Relaxed point defects in In2SeS2 (I41md)

Each is one defect in a periodic cell, named by the atoms that it adds and removes. Nearby atoms may have rearranged, and its site needn't be the most stable one. Unless it was free, the lattice is the bulk crystal's, which may come from another functional.

One S vacancy (In20S19Se10, charge -2), relaxed in r2SCAN+rVV10:
49
Lattice="0 0 -11.2445 10.986 3.662 -5.6223 3.662 -10.986 -5.6223" pbc="T T T"
In 12.848 -4.145 -20.088
Se 11.127 -7.305 -18.463
S 12.762 -3.744 -17.512
S 9.124 -3.611 -17.205
In 11.083 -1.969 -17.029
In 10.942 -5.348 -16.856
In 11 1.974 -16.856
In 3.675 -9.182 -16.245
Se 7.693 -6.998 -15.775
Se 7.297 -0.034 -15.678
In 5.464 -7.755 -14.504
S 10.998 -1.812 -14.519
S 3.639 -5.794 -14.444
S 11.147 -5.375 -14.38
S 10.945 1.852 -14.369
In 9.259 -0.028 -14.077
In 9.415 -7.199 -13.996
In 12.836 -7.196 -13.97
In 5.379 -0.013 -14.027
Se 7.149 -3.577 -12.846
S 5.538 -7.425 -11.9
S 5.498 0.043 -11.561
S 9.142 0.025 -11.606
S 9.17 -7.26 -11.539
S 12.868 -7.31 -11.521
S 1.85 -0.005 -11.453
In 7.217 -5.63 -11.358
In 7.333 -9.021 -11.259
In 7.351 -1.693 -11.174
In 7.303 1.771 -11.196
Se 3.586 -3.634 -10.083
Se 10.684 -3.224 -10.123
S 7.213 -5.465 -8.867
S 7.376 -9.127 -8.774
S 7.156 -1.775 -8.714
S 7.456 1.925 -8.735
In 5.504 -3.663 -8.436
In 1.683 -3.644 -8.419
In 8.92 -3.611 -8.425
Se 10.974 0.069 -7.271
Se 3.674 -7.536 -7.094
Se 3.741 -0.081 -7.136
S 1.803 -3.724 -5.961
S 5.437 -3.741 -5.971
In 3.62 -5.51 -5.605
In 3.627 -2.032 -5.517
Se 0.117 0.004 -4.36
S 3.645 -1.837 -3.057
In 1.975 0.085 -2.646

One Se vacancy (In20S20Se9, charge -2), loosely relaxed in r2SCAN+rVV10:
49
Lattice="0 0 -11.2445 10.986 3.662 -5.6223 3.662 -10.986 -5.6223" pbc="T T T"
In 12.961 -3.742 -19.666
Se 10.798 -7.341 -18.407
S 12.819 -3.744 -17.203
S 9.159 -3.634 -17.191
In 11.027 2.026 -17.011
In 10.935 -5.415 -16.772
In 11.03 -1.97 -16.835
Se 7.38 -7.186 -15.612
Se 7.281 -0.132 -15.602
S 3.698 -9.174 -14.503
In 12.962 -7.57 -14.464
S 10.98 1.849 -14.495
S 3.647 -5.527 -14.372
S 11.027 -5.465 -14.36
S 10.99 -1.803 -14.368
In 5.408 -7.365 -14.08
In 9.25 0.055 -14.066
In 9.367 -7.251 -13.978
In 5.276 -0.068 -13.987
Se 7.334 -3.662 -12.817
S 1.798 0.071 -11.846
S 12.785 -7.39 -11.721
S 5.569 -7.403 -11.604
S 9.088 0.082 -11.592
S 9.232 -7.211 -11.515
S 5.419 -0.108 -11.521
In 7.325 -5.623 -11.225
In 7.327 -1.699 -11.226
In 7.51 -9.029 -11.117
In 7.138 1.707 -11.134
Se 10.991 -3.707 -10.016
Se 3.666 -3.648 -10.022
S 7.289 -5.493 -8.752
S 7.359 -1.848 -8.756
S 7.571 -9.035 -8.69
S 7.071 1.714 -8.701
In 9.042 -3.695 -8.404
In 1.696 -3.603 -8.429
In 5.607 -3.648 -8.4
Se 3.499 -7.249 -7.236
Se 11.115 -0.066 -7.233
Se 3.936 0.026 -7.159
S 1.839 -3.567 -5.963
S 5.498 -3.704 -5.948
In 3.588 -9.343 -5.775
In 3.616 -5.348 -5.59
In 3.727 -1.903 -5.529
In 1.677 0.185 -3.37
S 3.662 -1.896 -3.111

One Se vacancy (In20S20Se9, charge -1, atomic moments summing to 0.6 μB), relaxed in r2SCAN+rVV10:
49
Lattice="0 0 -11.2445 10.986 3.662 -5.6223 3.662 -10.986 -5.6223" pbc="T T T"
In 12.994 -3.7 -19.678
Se 10.798 -7.335 -18.46
S 12.838 -3.727 -17.215
S 9.17 -3.64 -17.197
In 11.044 -1.971 -16.856
In 11.02 1.998 -16.923
In 10.954 -5.405 -16.828
Se 7.504 -7.224 -15.608
Se 7.149 -0.101 -15.597
S 3.741 -9.154 -14.451
S 3.702 -5.506 -14.39
S 11.185 -5.507 -14.4
S 10.948 -1.827 -14.39
S 10.914 1.825 -14.445
In 13.056 -7.441 -14.327
In 5.469 -7.327 -14.116
In 9.186 -0.004 -14.107
In 9.476 -7.285 -13.965
In 5.17 -0.037 -13.961
Se 7.326 -3.661 -12.822
S 12.813 -7.366 -11.714
S 1.82 0.048 -11.734
S 5.572 -7.38 -11.642
S 9.079 0.048 -11.633
S 9.251 -7.264 -11.504
S 5.398 -0.056 -11.5
In 7.471 -9.037 -11.201
In 7.346 -5.628 -11.231
In 7.299 -1.698 -11.227
In 7.183 1.712 -11.204
Se 3.64 -3.657 -10.018
Se 11.016 -3.695 -10.026
S 7.271 -9.119 -8.762
S 7.317 -5.496 -8.76
S 7.339 -1.843 -8.758
S 7.365 1.788 -8.763
In 5.604 -3.664 -8.413
In 9.053 -3.676 -8.42
In 1.659 -3.635 -8.43
Se 3.5 -7.284 -7.223
Se 3.896 0.01 -7.21
Se 11.125 -0.03 -7.218
S 1.818 -3.589 -5.968
S 5.488 -3.693 -5.946
In 3.617 -9.315 -5.689
In 3.605 -5.351 -5.607
In 3.711 -1.919 -5.581
S 3.477 -1.829 -3.152
In 1.589 0.091 -3.104

One In vacancy (In19S20Se10, charge -3), relaxed in r2SCAN+rVV10:
49
Lattice="0 0 -11.2445 10.986 3.662 -5.6223 3.662 -10.986 -5.6223" pbc="T T T"
In 12.971 -3.988 -19.806
Se 11.028 -7.301 -18.432
S 12.789 -3.605 -17.31
S 9.16 -3.679 -17.243
In 10.962 -1.88 -16.96
In 11.037 -5.335 -16.821
In 11 2.262 -16.678
Se 7.361 -7.478 -15.671
Se 7.346 0.048 -15.629
S 10.914 -1.945 -14.47
S 3.608 -9.435 -14.372
S 3.689 -5.735 -14.445
S 10.984 -5.564 -14.38
S 11.135 1.673 -14.278
In 5.308 -7.732 -14.171
In 9.304 -7.431 -14.066
In 5.362 -0.028 -14.067
In 9.348 -0.002 -14.06
In 12.748 -7.381 -13.824
Se 7.309 -3.589 -12.892
S 5.485 -7.308 -11.678
S 9.149 -7.292 -11.605
S 9.15 -0.075 -11.581
S 5.499 0.057 -11.602
S 12.672 -7.361 -11.451
S 1.961 -0.007 -11.519
In 7.297 -5.592 -11.362
In 7.298 -8.984 -11.184
In 7.248 -1.717 -11.174
In 7.394 1.705 -11.236
Se 10.937 -3.661 -10.065
Se 3.684 -3.07 -9.962
Se 10.961 3.616 -9.921
S 7.395 -5.584 -8.879
S 7.175 -1.98 -8.759
S 7.364 1.761 -8.78
S 7.298 -9.187 -8.748
In 8.979 -3.651 -8.466
In 5.394 -4.117 -8.395
In 1.883 -4.038 -8.413
Se 3.643 -6.284 -7.841
Se 3.722 0.158 -7.286
Se 10.886 0.197 -7.091
S 1.798 -3.504 -5.927
S 5.548 -3.512 -5.947
In 3.67 -1.847 -5.752
In 3.661 -5.186 -5.556
S 3.687 -1.84 -3.263
In 1.912 -0.078 -2.647

One In vacancy (In19S20Se10, charge -2, atomic moments summing to 0.6 μB), loosely relaxed in r2SCAN+rVV10:
49
Lattice="0 0 -11.2445 10.986 3.662 -5.6223 3.662 -10.986 -5.6223" pbc="T T T"
In 12.988 -4.019 -19.857
Se 11.057 -7.349 -18.431
S 12.766 -3.633 -17.35
S 9.134 -3.713 -17.238
In 10.95 -1.928 -16.961
In 11.016 -5.37 -16.843
In 10.875 2.155 -16.648
Se 7.322 0.096 -15.67
Se 7.41 -7.422 -15.647
S 3.676 -5.734 -14.569
S 10.891 -1.934 -14.469
S 3.689 -9.409 -14.361
S 11.011 -5.567 -14.391
In 5.344 -7.674 -14.178
S 10.992 1.716 -14.231
In 5.392 0.049 -14.053
In 9.275 -0.049 -14.063
In 9.332 -7.443 -14.008
In 12.786 -7.352 -13.872
Se 7.328 -3.625 -12.937
S 5.459 -7.243 -11.677
S 9.174 -0.099 -11.579
S 5.549 0.045 -11.59
S 9.129 -7.347 -11.544
S 12.902 -7.128 -11.509
In 7.328 -5.592 -11.364
S 2.124 -0.429 -11.308
In 7.3 -1.744 -11.239
In 7.432 1.694 -11.192
In 7.184 -8.96 -11.084
Se 3.493 -3.099 -10.19
Se 10.917 -3.706 -10.069
S 7.302 -5.528 -8.886
S 7.188 -1.943 -8.81
S 7.412 1.765 -8.733
S 7.226 -9.204 -8.635
In 5.39 -3.892 -8.497
In 8.969 -3.683 -8.456
In 1.753 -3.91 -8.405
Se 3.63 -6.089 -8.06
Se 3.67 0.172 -7.182
Se 10.798 0.151 -7.092
S 5.527 -3.464 -6.017
S 1.793 -3.495 -5.909
In 3.679 -5.18 -5.672
In 3.648 -1.829 -5.663
Se 0.119 -0.102 -4.215
S 3.806 -1.879 -3.18
In 1.998 -0.243 -2.506

One interstitial S atom (In20S21Se10, charge -2), loosely relaxed in r2SCAN+rVV10:
51
Lattice="0 0 -11.2445 10.986 3.662 -5.6223 3.662 -10.986 -5.6223" pbc="T T T"
In 12.879 -3.529 -19.687
Se 11.244 -7.29 -18.502
S 9.126 -3.791 -17.213
S 12.758 -3.526 -17.228
In 11.106 -5.369 -16.868
In 10.804 1.89 -16.797
In 10.752 -1.941 -16.699
Se 7.175 -7.288 -15.715
Se 14.555 -7.331 -15.534
Se 7.951 -0.401 -15.341
In 5.471 -0.046 -14.561
S 3.528 -9.097 -14.376
S 10.919 -5.503 -14.41
S 3.653 -5.435 -14.419
S 11.142 1.763 -14.36
S 11.37 -1.963 -14.306
In 9.156 -7.299 -14.143
In 5.305 -7.327 -13.993
In 12.6 -7.384 -13.943
In 9.693 -0.188 -13.603
Se 7.523 -3.6 -12.831
S 5.63 0.054 -11.931
S 9.065 -7.334 -11.695
S 5.456 -7.212 -11.56
S 1.71 -0.093 -11.579
S 12.674 -7.339 -11.454
In 7.27 -9.198 -11.334
In 7.329 -5.597 -11.284
In 7.395 1.717 -11.314
In 7.332 -1.637 -11.249
S 9.292 0.017 -11.208
Se 3.861 -3.629 -10.207
Se 10.961 -3.545 -10.092
S 7.337 -9.15 -8.792
S 7.412 -5.489 -8.805
S 7.308 -1.798 -8.769
S 7.171 1.835 -8.848
In 1.963 -3.651 -8.556
In 5.675 -3.694 -8.442
In 9.05 -3.599 -8.44
Se 3.664 -7.376 -7.191
Se 10.889 -0.064 -7.156
Se 2.045 0.072 -6.838
S 1.904 -3.68 -6.093
S 5.453 -3.634 -6.018
S 5.469 0.048 -5.935
In 3.634 -1.702 -5.778
In 3.603 -9.33 -5.59
In 3.689 -5.358 -5.644
S 3.651 -1.861 -3.231
In 2.01 -0.007 -2.817

One interstitial S atom (In20S21Se10, charge -1, atomic moments summing to 0.7 μB), loosely relaxed in r2SCAN+rVV10:
51
Lattice="0 0 -11.2445 10.986 3.662 -5.6223 3.662 -10.986 -5.6223" pbc="T T T"
In 12.925 -3.597 -19.694
Se 11.143 -7.289 -18.502
S 9.182 -3.694 -17.221
S 12.843 -3.612 -17.224
In 11.063 -5.365 -16.867
In 10.947 1.924 -16.859
In 10.967 -1.951 -16.808
Se 7.249 -7.305 -15.705
Se 14.572 -7.266 -15.605
Se 7.607 -0.697 -15.37
S 3.61 -9.139 -14.368
S 3.671 -5.467 -14.421
S 10.936 -5.473 -14.404
S 11.223 -1.89 -14.353
S 11.046 1.797 -14.39
In 5.346 -0.056 -14.306
In 9.209 -7.307 -14.106
In 5.356 -7.327 -14.017
In 12.635 -7.32 -13.994
In 9.501 -0.109 -13.828
Se 7.414 -3.609 -12.853
S 5.547 0.056 -11.751
S 9.114 -7.293 -11.652
S 5.49 -7.245 -11.57
S 1.793 -0.031 -11.582
S 12.76 -7.352 -11.52
S 9.238 0.025 -11.395
In 7.32 -9.108 -11.268
In 7.332 -5.575 -11.267
In 7.319 -1.65 -11.257
In 7.357 1.732 -11.29
Se 3.761 -3.617 -10.138
Se 10.99 -3.609 -10.076
S 7.37 -5.474 -8.789
S 7.329 -1.798 -8.782
S 7.253 1.848 -8.82
S 7.322 -9.13 -8.748
In 1.867 -3.631 -8.471
In 5.647 -3.653 -8.447
In 9.053 -3.622 -8.447
Se 3.642 -7.375 -7.212
Se 10.937 -0.032 -7.212
Se 2.379 0.044 -6.978
S 1.879 -3.679 -6.017
S 5.473 -3.667 -6.002
S 5.475 0.042 -5.907
In 3.682 -1.811 -5.675
In 3.637 -9.308 -5.583
In 3.677 -5.379 -5.647
S 3.575 -1.868 -3.157
In 1.95 0.027 -2.823

One interstitial Se atom (In20S20Se11, charge -2), loosely relaxed in r2SCAN+rVV10:
51
Lattice="0 0 -11.2445 10.986 3.662 -5.6223 3.662 -10.986 -5.6223" pbc="T T T"
In 12.932 -3.797 -19.654
Se 10.986 -7.176 -18.364
S 9.168 -3.588 -17.258
S 12.841 -3.593 -17.205
In 10.989 -1.887 -16.931
In 11.002 1.948 -16.854
In 10.982 -5.289 -16.691
Se 7.296 -7.244 -15.7
Se 7.304 -1.823 -15.022
Se 7.346 1.737 -15.041
S 11.015 -1.819 -14.483
S 3.731 -9.202 -14.426
S 3.598 -5.552 -14.423
S 11.045 1.777 -14.425
S 10.975 -5.423 -14.209
In 5.59 -0.038 -14.247
In 9.059 -0.04 -14.246
In 9.253 -7.277 -14.083
In 12.655 -7.331 -14.084
In 5.384 -7.298 -14.041
Se 7.309 -3.921 -12.748
S 9.16 -0.053 -11.687
S 5.485 -0.044 -11.689
S 5.459 -7.502 -11.59
S 9.136 -7.493 -11.634
S 12.84 -7.322 -11.62
S 1.857 -0.014 -11.631
In 7.317 -1.758 -11.425
In 7.328 1.658 -11.396
In 7.316 -9.199 -11.311
In 7.312 -5.802 -11.072
Se 11.021 -3.863 -10.071
Se 3.704 -3.784 -10.077
Se 10.941 3.644 -10.075
S 7.284 -9.273 -8.865
S 7.364 -1.974 -8.91
S 7.277 1.861 -8.889
S 7.335 -5.669 -8.592
In 5.651 -3.764 -8.464
In 9.055 -3.809 -8.466
In 1.724 -3.704 -8.484
Se 3.665 -7.369 -7.278
Se 3.656 -0.155 -7.303
Se 11.004 0.06 -7.298
S 5.473 -3.763 -6
S 1.81 -3.74 -6.005
In 3.696 -9.302 -5.655
In 3.626 -5.44 -5.649
In 3.658 -2.042 -5.612
S 3.618 -1.885 -3.181
In 1.94 -0.083 -2.865

One interstitial Se atom (In20S20Se11, charge -1, atomic moments summing to 0.7 μB), relaxed in r2SCAN+rVV10:
51
Lattice="0 0 -11.2445 10.986 3.662 -5.6223 3.662 -10.986 -5.6223" pbc="T T T"
In 12.934 -3.756 -19.684
Se 10.917 -7.283 -18.42
S 9.164 -3.674 -17.242
S 12.834 -3.657 -17.223
In 10.978 -1.952 -16.883
In 10.989 1.918 -16.868
In 10.999 -5.361 -16.791
Se 7.3 -7.284 -15.708
Se 7.328 -1.618 -15.189
Se 7.32 1.539 -15.154
S 3.699 -9.208 -14.424
S 3.619 -5.542 -14.425
S 11.038 -1.843 -14.432
S 11.044 1.775 -14.423
S 10.978 -5.481 -14.32
In 12.663 -7.363 -14.084
In 5.373 -7.332 -14.066
In 9.25 -7.32 -14.09
In 5.469 -0.068 -14.13
In 9.176 -0.034 -14.127
Se 7.377 -3.804 -12.807
S 5.476 -7.431 -11.605
S 9.146 -7.409 -11.625
S 12.834 -7.339 -11.622
S 5.483 -0.076 -11.62
S 1.839 -0.04 -11.644
S 9.163 -0.032 -11.616
In 7.334 -9.133 -11.269
In 7.342 -1.757 -11.315
In 7.303 1.649 -11.313
In 7.31 -5.724 -11.174
Se 11.006 -3.815 -10.081
Se 3.716 -3.73 -10.097
Se 10.932 3.606 -10.095
S 7.274 -9.243 -8.819
S 7.365 -1.924 -8.829
S 7.276 1.814 -8.827
S 7.33 -5.611 -8.702
In 9.056 -3.773 -8.462
In 1.753 -3.702 -8.491
In 5.642 -3.732 -8.458
Se 3.665 -7.373 -7.269
Se 3.661 -0.092 -7.261
Se 10.998 -0.012 -7.26
S 5.48 -3.754 -5.996
S 1.822 -3.717 -6.014
In 3.692 -9.312 -5.651
In 3.628 -5.435 -5.651
In 3.669 -2.021 -5.621
S 3.609 -1.888 -3.175
In 1.916 -0.068 -2.876

One interstitial In atom (In21S20Se10, charge +3), relaxed in r2SCAN+rVV10:
51
Lattice="0 0 -11.2445 10.986 3.662 -5.6223 3.662 -10.986 -5.6223" pbc="T T T"
In 12.876 -3.798 -19.675
Se 10.879 -7.203 -18.54
S 12.905 -3.684 -17.209
S 9.274 -3.634 -17.133
In 10.992 1.948 -16.919
In 11.165 -5.422 -16.786
In 11.214 -1.873 -16.846
Se 14.617 -7.331 -15.727
Se 7.289 -6.449 -15.53
Se 7.274 -0.885 -15.542
In 7.269 -3.67 -15.437
S 10.797 1.795 -14.455
S 3.76 -9.126 -14.444
S 3.432 -5.44 -14.381
S 11.123 -1.884 -14.386
S 11.12 -5.41 -14.336
In 12.698 -7.421 -14.077
In 5.235 -7.139 -14.05
In 9.336 -7.117 -14.017
In 5.23 -0.221 -14.046
In 9.316 -0.187 -14.043
Se 7.758 -3.662 -12.686
S 9.14 -7.388 -11.58
S 12.775 -7.38 -11.617
S 5.465 -7.327 -11.601
S 5.436 -0.019 -11.603
S 1.798 0.056 -11.599
S 9.112 0.09 -11.6
In 7.283 -9.109 -11.354
In 7.231 1.789 -11.376
In 7.319 -1.594 -11.151
In 7.317 -5.724 -11.143
Se 10.925 -3.84 -10.031
Se 3.632 -3.472 -10.031
S 7.408 -9.238 -8.878
S 7.147 1.904 -8.897
S 7.225 -5.496 -8.683
S 7.34 -1.825 -8.691
In 8.994 -3.716 -8.41
In 5.569 -3.604 -8.422
In 1.676 -3.536 -8.433
Se 3.554 -7.303 -7.265
Se 3.586 -0.106 -7.287
Se 11.036 -0.017 -7.273
S 1.644 -3.657 -5.968
S 5.277 -3.672 -5.896
In 3.575 -9.274 -5.671
In 3.354 -5.447 -5.595
In 3.359 -1.901 -5.541
S 3.443 -1.931 -3.091
In 1.866 0.079 -2.81

One interstitial In atom (In21S20Se10, charge +1), relaxed in r2SCAN+rVV10:
51
Lattice="0 0 -11.2445 10.986 3.662 -5.6223 3.662 -10.986 -5.6223" pbc="T T T"
In 12.974 -3.598 -19.645
Se 11.302 -7.291 -18.449
S 9.197 -3.658 -17.222
S 12.876 -3.678 -17.181
In 11.053 1.871 -17.042
In 11.045 -1.959 -16.875
In 11.005 -5.353 -16.829
Se 7.317 -7.505 -15.666
Se 7.405 -0.285 -15.703
S 11.035 1.626 -14.586
S 10.839 -5.453 -14.363
S 11.105 -1.946 -14.405
S 3.703 -9.144 -14.283
S 3.734 -5.456 -14.305
In 9.282 -7.436 -14.082
In 9.331 -0.19 -14.071
In 5.492 -0.126 -14.067
In 5.44 -7.287 -13.981
In 12.654 -7.121 -13.916
Se 7.483 -3.643 -12.833
In 11.017 3.29 -12.187
S 9.235 -7.376 -11.611
S 5.589 0.001 -11.593
S 9.257 -0.016 -11.609
S 12.876 -7.376 -11.479
S 5.575 -7.253 -11.518
S 1.92 -0.06 -11.441
In 7.423 1.695 -11.276
In 7.467 -5.587 -11.22
In 7.41 -1.72 -11.194
In 7.369 -8.996 -11.148
Se 3.781 -3.707 -10.058
Se 11.076 -3.636 -10.067
Se 3.744 -9.903 -9.481
S 7.44 -5.484 -8.752
S 7.514 1.88 -8.81
S 7.606 -9.115 -8.696
S 7.394 -1.809 -8.737
In 1.835 -3.791 -8.458
In 5.7 -3.671 -8.406
In 9.132 -3.631 -8.444
Se 11.078 -0.105 -7.358
Se 3.748 -7.345 -7.09
Se 3.337 0.051 -7.132
S 1.852 -3.686 -5.983
S 5.526 -3.588 -5.934
In 3.644 -1.957 -5.603
In 3.742 -9.337 -5.519
In 3.736 -5.362 -5.534
S 3.592 -1.794 -3.131
In 2.128 0.195 -2.634

One interstitial In atom (In21S20Se10, charge +2, atomic moments summing to 0.7 μB), relaxed in r2SCAN+rVV10:
51
Lattice="0 0 -11.2445 10.986 3.662 -5.6223 3.662 -10.986 -5.6223" pbc="T T T"
In 12.885 -3.779 -19.678
Se 10.893 -7.219 -18.536
S 12.906 -3.683 -17.207
S 9.286 -3.626 -17.202
In 11.181 -1.887 -16.86
In 10.992 1.949 -16.91
In 11.125 -5.399 -16.806
Se 7.298 -6.68 -15.57
Se 7.28 -0.651 -15.581
In 7.24 -3.668 -15.395
S 3.737 -9.146 -14.43
S 3.482 -5.464 -14.403
S 11.072 -5.434 -14.351
S 11.071 -1.858 -14.398
S 10.836 1.823 -14.444
In 12.689 -7.398 -14.079
In 5.274 -7.192 -14.049
In 9.302 -7.18 -14.018
In 5.269 -0.158 -14.046
In 9.286 -0.118 -14.044
Se 7.742 -3.657 -12.544
S 9.156 -7.414 -11.568
S 12.775 -7.378 -11.617
S 5.473 -7.335 -11.59
S 1.802 0.05 -11.603
S 5.433 -0.002 -11.589
S 9.113 0.115 -11.59
In 7.284 -9.11 -11.329
In 7.225 1.794 -11.346
In 7.341 -5.739 -11.094
In 7.327 -1.575 -11.096
Se 10.944 -3.827 -10.055
Se 3.605 -3.503 -10.08
Se 10.954 3.649 -10.098
S 7.372 -9.217 -8.852
S 7.186 1.88 -8.868
S 7.231 -5.507 -8.642
S 7.322 -1.813 -8.643
In 5.554 -3.616 -8.477
In 8.997 -3.705 -8.446
In 1.675 -3.555 -8.441
Se 3.523 -7.328 -7.267
Se 3.568 -0.086 -7.287
Se 11.064 -0.003 -7.273
S 1.64 -3.657 -5.972
S 5.243 -3.683 -5.993
In 3.581 -9.28 -5.656
In 3.372 -5.44 -5.619
In 3.4 -1.922 -5.568
S 3.498 -1.906 -3.114
In 1.878 0.055 -2.816

S in place of one In atom (In19S21Se10, charge +3), relaxed in r2SCAN+rVV10:
50
Lattice="0 0 -11.2445 10.986 3.662 -5.6223 3.662 -10.986 -5.6223" pbc="T T T"
In 12.744 -3.59 -19.771
Se 11.008 -7.364 -18.409
S 12.815 -3.692 -17.334
S 9.153 -3.595 -17.28
In 10.917 -5.353 -16.889
In 11.005 -1.912 -16.943
In 11.064 1.849 -16.652
Se 7.443 -7.357 -15.772
Se 7.306 0.033 -15.702
S 3.693 -9.238 -14.794
S 10.997 -1.809 -14.473
S 3.659 -5.622 -14.399
S 10.991 -5.407 -14.396
In 12.723 -7.19 -14.216
S 10.932 1.874 -14.25
In 5.584 -7.206 -14.117
In 9.326 -7.301 -14.045
In 9.213 -0.061 -14.041
In 5.411 0.063 -14.019
Se 7.199 -3.717 -12.886
S 5.491 -7.485 -11.702
S 9.171 -7.297 -11.586
S 9.125 -0.094 -11.583
S 13.042 -7.028 -11.538
S 5.452 0.032 -11.547
S 1.719 0.308 -11.507
In 7.425 -9.096 -11.276
In 7.248 -5.65 -11.255
In 7.236 -1.762 -11.275
In 7.363 1.672 -11.163
Se 10.892 -3.754 -10.18
Se 3.711 -10.935 -10.136
Se 3.57 -3.535 -10.063
S 7.364 -9.076 -8.783
S 7.172 -5.49 -8.798
S 7.319 -1.808 -8.802
S 7.446 1.883 -8.665
In 8.956 -3.717 -8.499
In 5.548 -3.551 -8.471
In 1.692 -3.651 -8.38
Se 3.648 -0.122 -7.179
Se 11.041 0.165 -7.227
Se 3.742 -7.765 -6.929
S 5.483 -3.739 -5.974
S 1.805 -3.8 -5.91
In 3.687 -5.395 -5.586
S 3.702 -9.489 -5.528
In 3.634 -2.024 -5.51
S 3.633 -1.788 -3.03
In 2 0.114 -2.936

S in place of one In atom (In19S21Se10, charge +1), loosely relaxed in r2SCAN+rVV10:
50
Lattice="0 0 -11.2445 10.986 3.662 -5.6223 3.662 -10.986 -5.6223" pbc="T T T"
In 12.809 -3.59 -19.776
Se 11.114 -7.375 -18.432
S 12.788 -3.664 -17.318
S 9.107 -3.681 -17.164
In 10.949 -5.377 -16.906
In 10.947 -1.941 -16.869
In 11.217 1.973 -16.779
Se 7.474 -7.405 -15.738
Se 7.383 0.06 -15.71
S 3.604 -9.121 -14.863
S 3.657 -5.535 -14.396
S 11.03 -5.46 -14.428
S 11.043 -1.808 -14.395
S 10.924 1.898 -14.332
In 5.478 -7.281 -14.215
In 12.838 -7.184 -14.191
In 9.372 -7.359 -14.038
In 9.277 -0.016 -14.045
In 5.478 0.08 -14.044
Se 7.256 -3.705 -12.862
Se 13.38 -3.729 -12.313
S 5.499 -7.463 -11.761
S 9.183 -7.342 -11.584
S 13.099 -6.95 -11.599
S 9.21 -0.112 -11.572
S 5.568 0.065 -11.568
S 2.072 -0.171 -11.494
In 7.371 -9.111 -11.261
In 7.295 -5.679 -11.286
In 7.298 -1.751 -11.247
In 7.473 1.674 -11.168
Se 3.549 -3.675 -10.101
Se 10.815 -3.693 -10.054
S 7.346 -9.172 -8.794
S 7.213 -5.558 -8.823
S 7.221 -1.859 -8.771
S 7.536 1.88 -8.68
In 5.518 -3.705 -8.532
In 8.907 -3.708 -8.384
In 1.69 -3.55 -8.391
Se 3.853 -0.051 -7.267
Se 10.677 0.083 -7.131
S 5.462 -3.858 -6.054
S 1.804 -3.491 -5.917
S 3.56 -9.125 -5.716
In 3.485 -5.3 -5.604
In 3.817 -1.946 -5.6
Se 0.212 -0.038 -4.41
S 3.875 -1.869 -3.147
In 2.089 -0.124 -2.682

S in place of one In atom (In19S21Se10, charge +2, atomic moments summing to 0.6 μB), loosely relaxed in r2SCAN+rVV10:
50
Lattice="0 0 -11.2445 10.986 3.662 -5.6223 3.662 -10.986 -5.6223" pbc="T T T"
In 12.814 -3.611 -19.808
Se 11.058 -7.398 -18.434
S 12.839 -3.724 -17.359
S 9.16 -3.659 -17.264
In 10.95 -5.396 -16.914
In 11.013 -1.984 -16.898
In 11.003 1.774 -16.722
Se 7.409 -7.399 -15.75
Se 7.307 -0.033 -15.669
S 3.684 -9.376 -14.672
S 3.653 -5.614 -14.54
S 10.956 -5.411 -14.418
S 11.034 -1.848 -14.432
S 10.913 1.822 -14.316
In 5.5 -7.232 -14.143
In 12.729 -7.128 -14.12
In 9.304 -7.319 -14.049
In 9.232 -0.118 -14.028
In 5.4 0.064 -14.003
Se 7.227 -3.678 -12.876
S 5.469 -7.403 -11.702
S 9.149 -7.275 -11.588
S 9.161 -0.098 -11.567
S 13.035 -7.088 -11.483
S 1.712 0.128 -11.451
S 5.49 0.053 -11.532
In 7.371 -9.034 -11.238
In 7.244 -5.606 -11.241
In 7.255 -1.745 -11.24
In 7.415 1.676 -11.149
Se 10.913 -3.744 -10.173
Se 3.702 -10.952 -10.059
Se 3.621 -3.638 -10.032
S 7.23 -5.488 -8.783
S 7.334 -1.805 -8.775
S 7.353 -9.072 -8.747
S 7.468 1.91 -8.658
In 8.993 -3.703 -8.492
In 1.709 -3.645 -8.372
In 5.585 -3.577 -8.415
Se 3.506 -7.272 -7.425
Se 3.679 -0.032 -7.168
Se 10.992 0.033 -7.245
S 5.492 -3.659 -5.936
S 1.804 -3.647 -5.912
In 3.649 -5.363 -5.777
In 3.664 -1.954 -5.518
S 3.716 -9.555 -5.448
S 3.623 -1.768 -3.031
In 1.98 0.127 -2.84

Se in place of one In atom (In19S20Se11, charge +3), relaxed in r2SCAN+rVV10:
50
Lattice="0 0 -11.2445 10.986 3.662 -5.6223 3.662 -10.986 -5.6223" pbc="T T T"
In 12.661 -3.327 -20.018
Se 11.076 -7.455 -18.603
S 12.795 -3.693 -17.574
S 9.175 -3.711 -17.366
In 11.002 -5.436 -17.116
In 10.965 -1.982 -16.954
In 10.914 1.806 -16.721
Se 7.381 -0.014 -15.694
Se 6.953 -8.132 -15.283
S 3.271 -9.253 -14.739
S 10.928 -5.45 -14.6
S 11.045 -1.914 -14.492
S 3.712 -5.476 -14.274
S 11.06 1.756 -14.293
In 12.622 -7.313 -14.145
In 9.247 -7.209 -14.116
In 5.415 -0.035 -14.09
In 9.306 -0.098 -14.042
In 4.965 -7.529 -13.687
Se 7.075 -3.707 -12.913
S 8.964 -7.223 -11.68
S 12.833 -7.287 -11.577
S 9.167 -0.102 -11.592
S 5.453 0.014 -11.62
S 1.614 0.173 -11.512
S 5.293 -7.47 -11.306
In 7.251 -1.745 -11.313
In 7.368 1.647 -11.292
In 7.298 -9.054 -11.22
In 7.022 -5.589 -11.23
Se 10.779 -3.519 -10.378
Se 3.626 -10.862 -10.06
Se 3.71 -3.513 -10.122
S 7.375 -1.69 -8.85
S 7.397 -9.127 -8.755
S 7.164 -5.387 -8.781
S 7.222 1.875 -8.794
In 8.968 -3.622 -8.582
In 1.807 -3.805 -8.489
In 5.591 -3.389 -8.425
Se 10.975 0.055 -7.255
Se 3.239 0.018 -7.2
Se 5.93 -7.286 -6.014
S 2.187 -4.099 -6.039
S 5.709 -3.14 -5.932
Se 3.571 -9.375 -5.698
In 3.489 -1.942 -5.601
In 4.425 -5.167 -5.379
S 3.554 -1.796 -3.113
In 1.95 0.112 -2.878
